Relaxed structures from a DFT study of these cases:
- an N dangling bond (backed by two Si) with added H near the interface of nitrided SiO2 on Si(001)
- an N dangling bond (backed by two Si) near the interface of nitrided SiO2 on Si(001)

They can include metastable forms and reference structures, such as a clean host or a free molecule. Learned potentials proposed many of the starting structures, and made any amorphous part.

A periodic cell (H6N9O79Si169, net moment 1 μB), relaxed in r2SCAN:
263
Lattice="12.1738 0 0 0 12.1738 0 0.1774 0.0424 29.7856" pbc="T T T"
O 0.688 5.719 0.153
O 4.858 9.845 0.185
O 7.211 2.594 0.291
Si 10.677 11.724 0.328
Si 1.594 0.29 0.367
Si 8.763 3.04 0.547
O 1.312 3.378 0.612
Si 4.014 5.372 0.579
Si 10.768 7.88 0.587
Si 6.358 10.363 0.608
Si 5.78 1.917 0.67
Si 8.475 7.002 0.696
Si 3.435 9.253 0.765
Si 0.05 6.328 1.579
Si 9.785 1.259 1.738
Si 1.407 2.207 1.749
Si 10.937 9.875 1.801
Si 4.852 3.65 1.928
Si 8.603 4.968 1.862
Si 3.783 7.275 1.928
Si 7.351 8.64 1.902
Si 2.41 10.929 1.949
Si 6.108 0.036 1.999
Si 11.637 1.845 3.101
Si 10.536 5.441 3.098
Si 1.835 6.743 3.13
Si 8.025 0.614 3.223
Si 6.744 4.32 3.199
Si 9.166 9.282 3.245
Si 0.591 10.299 3.239
Si 3.073 2.957 3.262
Si 5.586 7.905 3.272
Si 4.238 11.635 3.288
Si 0.035 0.025 4.527
Si 7.382 2.474 4.538
Si 11.047 3.649 4.526
Si 2.428 4.875 4.494
Si 9.852 7.329 4.454
Si 6.165 6.092 4.62
Si 1.25 8.504 4.585
Si 4.9 9.758 4.569
Si 3.698 1.231 4.691
Si 8.579 11.024 4.661
Si 5.573 1.858 5.948
Si 9.207 3.077 5.9
Si 0.657 4.276 5.917
Si 4.272 5.484 5.886
Si 8.034 6.719 5.887
Si 11.602 7.917 5.922
Si 3.087 9.132 5.926
Si 6.724 10.38 5.942
Si 1.834 0.614 5.957
Si 10.431 11.611 5.96
Si 6.143 0.024 7.31
Si 9.807 1.265 7.291
Si 1.26 2.466 7.295
Si 4.917 3.687 7.28
Si 8.608 4.905 7.275
Si 0.048 6.101 7.282
Si 3.694 7.301 7.278
Si 7.375 8.536 7.261
Si 11.021 9.753 7.289
Si 2.472 10.953 7.29
Si 7.985 0.629 8.641
Si 3.093 3.07 8.648
Si 6.753 4.313 8.626
Si 5.538 7.916 8.621
Si 9.185 9.153 8.64
Si 4.301 11.581 8.642
Si 11.62 1.869 8.662
Si 10.413 5.515 8.657
Si 1.873 6.709 8.651
Si 0.67 10.337 8.662
Si 0.064 0.014 9.984
Si 3.686 1.234 9.991
Si 7.371 2.47 9.966
Si 11.035 3.705 10.011
Si 2.509 4.904 10.027
Si 6.153 6.125 10.023
Si 9.791 7.338 10.024
Si 1.264 8.515 10.04
Si 4.904 9.738 9.989
Si 8.581 10.972 10.002
Si 5.531 1.858 11.299
Si 9.196 3.099 11.325
Si 6.733 10.35 11.333
Si 10.426 11.573 11.339
Si 1.874 0.609 11.367
Si 0.686 4.291 11.385
Si 4.33 5.547 11.406
Si 7.974 6.726 11.4
Si 11.603 7.936 11.409
Si 3.089 9.131 11.395
Si 9.843 1.266 12.624
Si 6.086 12.189 12.635
Si 1.316 2.449 12.716
Si 4.99 3.682 12.68
Si 8.592 4.879 12.747
Si 7.344 8.559 12.748
Si 12.223 6.099 12.759
Si 3.716 7.364 12.83
Si 11.002 9.783 12.765
Si 2.429 10.946 12.751
Si 7.963 0.669 13.853
Si 11.654 1.823 14.043
Si 3.193 3.064 14.019
Si 4.275 11.566 14.041
Si 6.775 4.259 14.113
Si 10.421 5.426 14.127
Si 1.834 6.741 14.149
Si 9.162 9.191 14.1
Si 5.571 7.987 14.2
Si 0.618 10.364 14.197
Si 8.532 11.142 15.306
Si 3.764 1.239 15.381
Si 7.415 2.369 15.361
Si 2.53 4.85 15.371
Si 9.793 7.299 15.377
Si 12.196 0.06 15.532
Si 11.05 3.577 15.492
Si 6.17 6.056 15.498
Si 1.191 8.533 15.599
Si 4.965 9.893 15.557
Si 5.761 1.294 16.628
Si 1.876 0.929 16.74
Si 9.371 2.424 16.674
Si 0.886 3.878 16.712
Si 4.178 5.828 16.73
Si 7.936 6.982 16.728
Si 6.625 11.236 16.699
Si 10.12 12.19 16.691
Si 3.194 8.9 16.813
Si 11.387 8.083 16.881
H 10.805 9.454 16.939
O 3.716 7.366 17.036
O 7.255 8.498 17.019
O 1.398 2.415 17.284
H 5.588 1.855 17.994
O 0.727 4.897 17.973
O 2.353 12.166 18.005
O 9.028 3.227 18.108
O 4.244 5.171 18.226
N 9.97 11.355 18.24
O 0.434 10.501 18.383
N 7.192 10.814 18.361
Si 7.049 9.11 18.524
N 3.019 9.499 18.456
Si 1.973 10.815 18.825
Si 8.421 6.697 19.024
O 5.577 8.736 19.04
Si 8.484 11.674 19.1
Si 11.207 7.482 19.233
Si 11.212 10.598 19.202
O 8.212 1.103 19.297
O 8.146 8.291 19.416
Si 8.396 2.707 19.513
Si 0.853 5.24 19.547
O 7.159 5.85 19.558
Si 4.079 8.744 19.619
Si 3.821 5.596 19.741
N 9.964 6.221 19.67
O 0.445 6.81 19.723
O 6.921 3.295 19.894
O 3.719 7.198 19.952
N 10.983 9.037 20.039
O 2.353 4.986 20.084
O 11.898 4.367 20.312
O 1.992 11.064 20.421
O 11.348 11.722 20.387
Si 6.556 4.737 20.553
O 8.774 11.15 20.613
Si 10.376 4.82 20.703
O 4.958 4.928 20.687
N 9.416 3.315 20.793
O 4.05 9.618 20.989
Si 10.098 11.683 21.422
Si 2.945 10.608 21.647
Si 10.768 9.03 21.777
O 7.338 4.993 21.951
O 9.82 0.904 22.09
O 9.469 8.195 22.244
Si 9.364 2.425 22.31
O 10.474 5.364 22.251
O 3.547 11.963 22.283
O 10.508 10.508 22.426
O 12.089 8.491 22.546
O 2.176 9.796 22.799
O 5.908 0.716 22.932
O 7.934 2.326 23.091
O 10.475 3.01 23.31
Si 7.059 5.668 23.393
Si 4.426 0.373 23.489
Si 11.011 4.512 23.527
O 5.462 5.585 23.497
O 7.467 7.227 23.522
O 0.444 4.489 23.578
Si 0.964 9.126 23.608
Si 8.772 8.176 23.716
Si 7.023 1.297 23.96
O 2.919 5.233 23.979
O 3.861 1.759 24.152
O 8.406 9.659 24.288
O 7.888 0.073 24.52
O 7.795 4.8 24.545
O 1.464 7.916 24.547
Si 4.375 5.432 24.649
O 0.305 10.248 24.56
Si 1.59 4.651 24.691
H 9.687 7.548 24.665
O 4.565 11.44 24.654
O 10.382 5.033 24.92
Si 8.711 11.015 25.136
O 10.264 11.497 25.093
O 6.198 1.969 25.228
Si 4.634 2.452 25.43
O 1.878 3.3 25.525
O 4.669 4.073 25.48
Si 8.978 4.645 25.644
O 4.462 6.753 25.57
Si 11.621 10.917 25.733
O 1.117 5.661 25.836
Si 0.973 7.243 25.929
O 5.115 9.339 26.038
Si 4.299 10.733 26.078
O 9.05 3.141 26.244
O 11.586 7.495 26.228
O 2.742 10.377 26.293
H 2.088 11.075 26.434
Si 5.207 7.812 26.546
O 0.379 12.024 26.484
O 6.761 7.419 26.714
O 8.332 10.767 26.688
N 3.763 2.048 26.889
O 8.704 5.65 26.86
O 11.211 9.914 26.919
Si 2.28 2.94 27.056
O 1.864 7.776 27.143
O 9.25 8.178 27.245
Si 10.841 8.41 27.322
O 4.804 11.746 27.263
O 10.78 1.454 27.43
Si 8.135 7.029 27.456
Si 9.386 2.252 27.565
H 7.249 1.347 27.742
O 1.13 2.026 27.695
Si 12.231 0.843 27.75
N 8.212 1.046 27.829
O 2.326 4.247 28.04
O 4.43 7.698 27.956
Si 4.189 0.855 28.051
Si 8.418 11.547 28.108
Si 2.862 7.648 28.388
O 9.552 3.282 28.825
O 11.39 8.091 28.797
O 9.836 11.337 28.893
O 2.908 0.437 28.958
O 5.32 1.487 29.021
O 7.891 6.834 29.032
O 7.277 10.846 29.016
H 5.141 5.55 29.232
N 0.191 0.116 29.334
O 2.59 8.964 29.306
Si 2.085 4.705 29.602

A periodic cell (H6N9O79Si169, charge -1), relaxed in r2SCAN:
263
Lattice="12.1738 0 0 0 12.1738 0 0.1774 0.0424 29.7856" pbc="T T T"
O 0.755 5.805 0.084
O 4.864 9.864 0.189
O 7.221 2.599 0.304
Si 1.611 0.299 0.395
Si 10.683 11.724 0.365
Si 8.774 3.047 0.548
Si 10.788 7.977 0.481
Si 4.034 5.394 0.556
Si 6.366 10.376 0.618
Si 5.788 1.917 0.658
O 1.267 3.472 0.705
Si 8.518 7.031 0.67
Si 3.411 9.287 0.707
Si 0.068 6.409 1.484
Si 9.783 1.267 1.754
Si 1.418 2.229 1.759
Si 8.623 4.993 1.844
Si 10.93 9.882 1.838
Si 4.862 3.671 1.898
Si 3.76 7.305 1.874
Si 7.362 8.646 1.894
Si 6.105 0.047 2.01
Si 2.416 10.936 1.977
Si 11.644 1.851 3.107
Si 10.565 5.483 3.053
Si 1.826 6.771 3.097
Si 8.022 0.628 3.232
Si 6.753 4.343 3.177
Si 5.567 7.925 3.235
Si 3.089 2.981 3.256
Si 9.158 9.286 3.26
Si 0.593 10.307 3.257
Si 4.241 11.643 3.303
Si 0.033 0.034 4.537
Si 7.378 2.494 4.531
Si 11.056 3.68 4.498
Si 2.424 4.9 4.474
Si 9.85 7.332 4.45
Si 6.15 6.111 4.594
Si 1.25 8.506 4.586
Si 4.904 9.762 4.57
Si 3.701 1.25 4.691
Si 8.572 11.034 4.668
Si 5.574 1.87 5.949
Si 9.213 3.096 5.88
Si 0.659 4.288 5.905
Si 4.266 5.496 5.874
Si 8.023 6.724 5.873
Si 11.599 7.919 5.922
Si 3.087 9.134 5.926
Si 6.721 10.383 5.949
Si 1.836 0.626 5.958
Si 10.427 11.616 5.965
Si 6.137 0.03 7.309
Si 9.802 1.278 7.281
Si 1.254 2.477 7.29
Si 4.908 3.697 7.275
Si 8.597 4.91 7.266
Si 0.043 6.103 7.282
Si 3.691 7.304 7.279
Si 7.371 8.534 7.262
Si 11.017 9.753 7.29
Si 2.47 10.957 7.287
Si 7.982 0.632 8.637
Si 3.087 3.073 8.647
Si 6.746 4.313 8.623
Si 5.534 7.914 8.624
Si 9.18 9.148 8.642
Si 4.296 11.581 8.643
Si 11.614 1.871 8.658
Si 10.404 5.513 8.653
Si 1.868 6.707 8.653
Si 0.667 10.336 8.661
Si 3.675 1.232 9.991
Si 7.359 2.466 9.964
Si 11.023 3.701 10.011
Si 2.5 4.9 10.032
Si 6.145 6.12 10.026
Si 9.782 7.331 10.026
Si 1.256 8.512 10.041
Si 4.896 9.735 9.991
Si 8.573 10.97 9.999
Si 12.229 12.185 9.982
Si 5.522 1.849 11.3
Si 9.184 3.088 11.326
Si 6.727 10.342 11.334
Si 10.417 11.564 11.339
Si 1.864 0.6 11.369
Si 0.675 4.282 11.388
Si 4.322 5.536 11.411
Si 7.966 6.715 11.405
Si 11.595 7.926 11.412
Si 3.082 9.123 11.398
Si 9.829 1.253 12.627
Si 6.075 12.178 12.639
Si 1.302 2.436 12.722
Si 4.979 3.667 12.686
Si 8.579 4.864 12.75
Si 12.209 6.086 12.764
Si 3.705 7.352 12.834
Si 7.332 8.548 12.751
Si 10.989 9.77 12.767
Si 2.417 10.935 12.755
Si 7.952 0.651 13.862
Si 3.182 3.042 14.025
Si 4.265 11.548 14.047
Si 11.638 1.805 14.05
Si 6.764 4.239 14.12
Si 10.406 5.407 14.133
Si 9.15 9.173 14.107
Si 1.822 6.724 14.152
Si 5.56 7.971 14.206
Si 0.605 10.345 14.201
Si 8.517 11.122 15.316
Si 3.749 1.214 15.393
Si 7.402 2.348 15.372
Si 2.516 4.828 15.371
Si 9.772 7.275 15.383
Si 12.175 0.037 15.538
Si 11.029 3.554 15.502
Si 6.155 6.035 15.504
Si 1.171 8.512 15.605
Si 4.951 9.873 15.566
Si 5.749 1.269 16.638
Si 1.855 0.896 16.749
Si 9.355 2.396 16.693
Si 0.872 3.851 16.711
Si 4.161 5.805 16.735
Si 7.918 6.953 16.743
Si 6.613 11.208 16.718
Si 10.103 12.159 16.709
Si 3.176 8.878 16.819
Si 11.369 8.045 16.888
H 10.78 9.412 16.945
O 3.7 7.344 17.029
O 7.231 8.467 17.032
O 1.383 2.388 17.283
H 5.573 1.836 18.001
O 0.723 4.87 17.968
O 2.314 12.13 18.016
O 9.01 3.188 18.129
O 4.222 5.154 18.233
N 9.949 11.317 18.249
O 0.399 10.45 18.373
N 7.177 10.779 18.376
Si 7.025 9.075 18.541
N 2.994 9.469 18.459
Si 1.932 10.772 18.832
Si 8.398 6.654 19.043
O 5.549 8.71 19.05
Si 8.471 11.636 19.125
Si 11.18 7.432 19.24
Si 11.186 10.544 19.214
O 8.182 1.063 19.303
O 8.117 8.248 19.43
Si 8.371 2.664 19.534
Si 0.831 5.196 19.549
O 7.135 5.808 19.573
Si 4.052 8.728 19.637
N 9.94 6.168 19.677
O 0.42 6.763 19.724
Si 3.798 5.574 19.752
O 6.892 3.255 19.896
O 3.695 7.177 19.963
N 10.944 8.98 20.034
O 2.332 4.953 20.087
O 11.871 4.305 20.286
O 1.928 11 20.424
O 11.335 11.667 20.391
Si 6.533 4.694 20.571
O 8.769 11.111 20.632
Si 10.355 4.757 20.715
O 4.934 4.899 20.69
N 9.382 3.26 20.818
O 4.02 9.622 20.989
Si 10.105 11.624 21.453
Si 2.863 10.55 21.672
Si 10.738 8.943 21.786
O 7.313 4.935 21.968
O 9.829 0.858 22.092
O 10.488 5.307 22.248
O 9.415 8.142 22.249
Si 9.306 2.351 22.343
O 3.389 11.931 22.32
O 10.516 10.427 22.424
O 12.059 8.339 22.492
O 2.127 9.651 22.768
O 5.745 0.601 23.004
O 7.849 2.177 23.066
O 10.371 2.985 23.357
Si 7.025 5.602 23.418
Si 4.238 0.349 23.549
Si 10.988 4.461 23.547
O 5.427 5.472 23.506
O 7.414 7.167 23.534
O 0.419 4.411 23.624
Si 0.916 8.967 23.596
Si 8.73 8.117 23.736
Si 6.912 1.188 23.974
O 2.869 5.218 24.076
O 3.776 1.788 24.173
O 8.369 9.583 24.323
H 12.231 0.092 24.439
O 1.464 7.743 24.512
O 7.784 4.747 24.565
O 0.224 9.953 24.602
O 7.686 12.105 24.559
Si 4.351 5.412 24.685
H 9.642 7.454 24.661
O 4.183 11.423 24.736
Si 1.53 4.626 24.773
O 10.369 5.029 24.92
O 10.132 11.574 24.982
O 6.13 1.941 25.226
Si 8.672 10.965 25.154
Si 11.717 11.228 25.41
Si 4.579 2.446 25.454
O 4.633 4.068 25.548
O 4.524 6.786 25.519
O 1.83 3.274 25.601
Si 8.981 4.628 25.662
O 0.999 5.624 25.907
Si 0.887 7.221 25.941
O 5.376 9.395 25.859
Si 4.375 10.657 26.129
O 11.527 7.556 26.232
O 9.076 3.13 26.267
Si 5.289 7.874 26.45
O 3 9.998 26.69
O 11.065 10.098 26.669
O 8.285 10.746 26.716
O 0.462 11.923 26.66
O 6.771 7.364 26.75
N 3.738 2.014 26.917
O 8.729 5.65 26.865
Si 2.256 2.9 27.116
O 1.764 7.742 27.186
O 9.236 8.223 27.239
Si 10.813 8.648 27.202
O 4.859 11.735 27.261
O 10.828 1.447 27.478
Si 8.183 7.042 27.454
H 7.296 1.324 27.648
Si 9.434 2.232 27.577
Si 2.89 8.736 27.705
Si 12.268 0.781 27.798
N 8.249 1.037 27.835
O 1.141 2.015 27.84
O 4.342 7.986 27.767
Si 4.197 0.822 28.059
O 2.352 4.227 28.076
Si 8.444 11.535 28.112
O 11.36 8.392 28.729
O 9.574 3.277 28.837
O 9.84 11.331 28.941
O 2.953 0.379 29.005
O 5.332 1.476 29.018
O 7.917 6.834 29.03
O 7.292 10.868 29.045
H 5.124 5.64 29.186
O 2.571 9.181 29.219
N 0.201 0.115 29.429
Si 2.091 4.715 29.61

A periodic cell (H6N9O79Si169, charge +1), relaxed in HSE06:
263
Lattice="12.1738 0 0 0 12.1738 0 0.1774 0.0424 29.7856" pbc="T T T"
O 0.747 5.753 0.144
O 4.867 9.833 0.173
O 7.246 2.581 0.293
Si 1.624 0.295 0.398
Si 10.703 11.705 0.361
Si 8.799 3.017 0.559
Si 4.021 5.364 0.574
Si 10.754 7.859 0.611
Si 6.37 10.351 0.625
Si 5.814 1.924 0.687
O 1.264 3.389 0.665
Si 8.482 6.974 0.75
Si 3.434 9.286 0.778
Si 0.07 6.324 1.571
Si 9.802 1.239 1.761
Si 1.414 2.202 1.783
Si 10.948 9.856 1.821
Si 4.875 3.662 1.923
Si 8.627 4.937 1.888
Si 3.752 7.276 1.894
Si 7.35 8.63 1.919
Si 6.117 0.031 2.008
Si 2.43 10.946 1.998
Si 11.649 1.824 3.127
Si 10.565 5.427 3.099
Si 1.832 6.748 3.137
Si 8.035 0.601 3.236
Si 6.758 4.315 3.211
Si 3.095 2.964 3.264
Si 5.559 7.909 3.256
Si 9.169 9.273 3.256
Si 0.598 10.292 3.26
Si 4.258 11.645 3.32
Si 9.862 7.315 4.45
Si 0.041 0.012 4.549
Si 7.386 2.464 4.545
Si 11.063 3.64 4.535
Si 2.436 4.878 4.494
Si 6.157 6.096 4.61
Si 1.258 8.499 4.6
Si 4.904 9.753 4.579
Si 3.71 1.244 4.707
Si 8.585 11.014 4.674
Si 9.214 3.072 5.899
Si 0.67 4.27 5.92
Si 4.277 5.481 5.887
Si 8.034 6.716 5.876
Si 11.604 7.91 5.925
Si 3.093 9.128 5.936
Si 6.729 10.37 5.95
Si 1.844 0.612 5.965
Si 5.584 1.856 5.963
Si 10.434 11.603 5.973
Si 6.147 0.015 7.314
Si 9.81 1.262 7.293
Si 1.267 2.462 7.299
Si 4.922 3.686 7.283
Si 8.607 4.902 7.267
Si 0.053 6.095 7.281
Si 3.7 7.295 7.28
Si 7.381 8.525 7.261
Si 11.025 9.743 7.294
Si 2.48 10.95 7.294
Si 7.989 0.623 8.641
Si 3.099 3.065 8.649
Si 6.758 4.31 8.625
Si 10.414 5.509 8.649
Si 1.877 6.702 8.649
Si 5.544 7.908 8.62
Si 9.188 9.143 8.64
Si 4.307 11.574 8.645
Si 11.624 1.864 8.66
Si 0.675 10.331 8.661
Si 3.69 1.227 9.988
Si 7.372 2.465 9.961
Si 11.036 3.7 10.005
Si 2.512 4.898 10.024
Si 6.156 6.118 10.022
Si 9.793 7.328 10.019
Si 1.268 8.507 10.034
Si 4.908 9.729 9.985
Si 8.583 10.964 9.997
Si 0.068 12.181 9.977
Si 5.534 1.852 11.294
Si 9.197 3.092 11.316
Si 6.737 10.342 11.325
Si 10.43 11.565 11.328
Si 1.877 0.601 11.359
Si 0.687 4.285 11.377
Si 4.331 5.539 11.401
Si 7.978 6.717 11.394
Si 11.606 7.926 11.399
Si 3.092 9.122 11.387
Si 9.845 1.257 12.608
Si 6.087 12.18 12.625
Si 1.318 2.442 12.705
Si 4.991 3.674 12.673
Si 8.593 4.87 12.738
Si 12.222 6.092 12.75
Si 7.346 8.552 12.736
Si 2.43 10.936 12.739
Si 3.716 7.355 12.821
Si 11.004 9.774 12.75
Si 7.967 0.66 13.838
Si 11.653 1.814 14.024
Si 3.193 3.055 14.009
Si 4.276 11.554 14.026
Si 6.776 4.249 14.102
Si 10.42 5.417 14.118
Si 1.831 6.733 14.137
Si 9.166 9.181 14.084
Si 5.574 7.978 14.186
Si 0.618 10.354 14.181
Si 7.415 2.355 15.343
Si 8.537 11.132 15.286
Si 3.763 1.224 15.365
Si 2.524 4.841 15.359
Si 9.788 7.292 15.364
Si 12.195 0.052 15.509
Si 11.048 3.563 15.473
Si 6.168 6.048 15.482
Si 4.969 9.881 15.538
Si 1.187 8.525 15.585
Si 5.763 1.273 16.6
Si 1.871 0.917 16.721
Si 9.37 2.408 16.652
Si 0.881 3.86 16.697
Si 4.174 5.824 16.71
Si 7.929 6.977 16.713
Si 6.632 11.22 16.672
Si 10.121 12.183 16.668
Si 3.196 8.893 16.792
Si 11.378 8.085 16.864
H 10.793 9.455 16.929
O 3.717 7.362 17.013
O 7.24 8.485 17.009
O 1.395 2.4 17.261
H 5.59 1.832 17.967
O 0.712 4.868 17.965
O 2.334 12.151 17.988
O 9.032 3.208 18.091
O 4.237 5.173 18.209
N 9.974 11.359 18.224
N 7.201 10.808 18.335
N 3.019 9.492 18.437
O 0.427 10.47 18.369
Si 7.048 9.107 18.509
Si 1.964 10.799 18.799
Si 8.416 6.691 19.007
O 5.579 8.754 19.044
Si 8.485 11.674 19.074
Si 11.195 7.468 19.212
Si 11.204 10.584 19.179
O 8.204 1.099 19.282
O 8.139 8.282 19.399
Si 8.389 2.7 19.489
Si 0.842 5.227 19.53
O 7.163 5.843 19.555
Si 4.078 8.741 19.6
Si 3.814 5.596 19.719
N 9.957 6.211 19.662
O 0.431 6.796 19.7
O 6.916 3.29 19.874
O 3.725 7.197 19.939
N 10.965 9.023 20.023
O 2.345 4.993 20.068
O 11.89 4.362 20.31
O 1.972 11.043 20.399
O 11.356 11.7 20.369
Si 6.548 4.73 20.532
O 8.777 11.162 20.592
Si 10.368 4.81 20.693
O 4.951 4.924 20.665
N 9.396 3.308 20.785
O 4.035 9.612 20.979
Si 10.104 11.684 21.393
Si 2.908 10.574 21.621
Si 10.719 9.03 21.747
O 7.316 4.978 21.945
O 9.855 0.905 22.072
O 10.47 5.344 22.247
O 9.41 8.213 22.22
Si 9.321 2.4 22.287
O 3.464 11.935 22.3
O 10.489 10.506 22.406
O 12.015 8.479 22.562
O 2.147 9.724 22.76
O 7.859 2.209 23.017
O 5.841 0.496 23.081
O 10.373 3.012 23.336
Si 7.051 5.635 23.388
Si 4.299 0.35 23.524
Si 10.957 4.497 23.539
O 5.449 5.587 23.483
O 7.481 7.185 23.579
Si 0.918 9.108 23.578
O 0.39 4.475 23.655
Si 8.771 8.168 23.711
Si 6.994 1.22 23.972
O 2.891 5.231 23.985
O 3.847 1.789 24.136
O 8.4 9.642 24.317
O 7.754 4.728 24.535
O 7.901 0.056 24.583
Si 4.359 5.428 24.621
H 9.731 7.561 24.624
O 1.376 7.914 24.572
O 0.376 10.268 24.568
Si 1.573 4.649 24.72
O 4.125 11.444 24.752
O 10.319 5.034 24.922
O 10.29 11.466 25.105
O 6.176 1.947 25.214
Si 8.733 10.989 25.162
Si 4.63 2.464 25.419
O 1.881 3.302 25.548
O 4.663 4.082 25.469
O 4.465 6.775 25.527
Si 8.931 4.602 25.645
Si 11.635 10.87 25.738
O 1.177 5.674 25.89
Si 0.852 7.221 25.931
O 5.251 9.384 25.897
Si 4.425 10.735 26.127
O 11.463 7.357 26.24
O 9.063 3.115 26.268
Si 5.214 7.843 26.463
O 0.431 11.889 26.573
H 2.128 10.71 26.718
O 8.37 10.749 26.718
O 2.908 10.11 26.753
N 3.776 2.043 26.885
O 8.604 5.605 26.851
O 6.678 7.385 26.85
O 11.21 9.799 26.854
Si 2.281 2.921 27.07
O 1.609 7.895 27.194
O 9.172 8.134 27.231
Si 10.764 8.334 27.318
O 4.848 11.758 27.283
O 10.817 1.406 27.401
Si 8.094 6.971 27.506
Si 9.43 2.221 27.578
O 1.156 1.963 27.674
O 4.224 8.008 27.744
Si 12.253 0.79 27.778
H 7.298 1.343 27.846
Si 2.795 8.705 27.82
N 8.256 1.022 27.862
Si 4.212 0.891 28.077
O 2.318 4.2 28.078
Si 8.459 11.527 28.14
O 9.614 3.236 28.842
O 11.299 8.065 28.798
O 9.883 11.308 28.907
O 2.943 0.415 28.964
O 5.347 1.509 29.026
O 7.306 10.836 29.038
O 7.916 6.772 29.079
H 5.081 5.619 29.18
O 2.536 9.226 29.283
N 0.221 0.1 29.368
Si 2.078 4.67 29.635
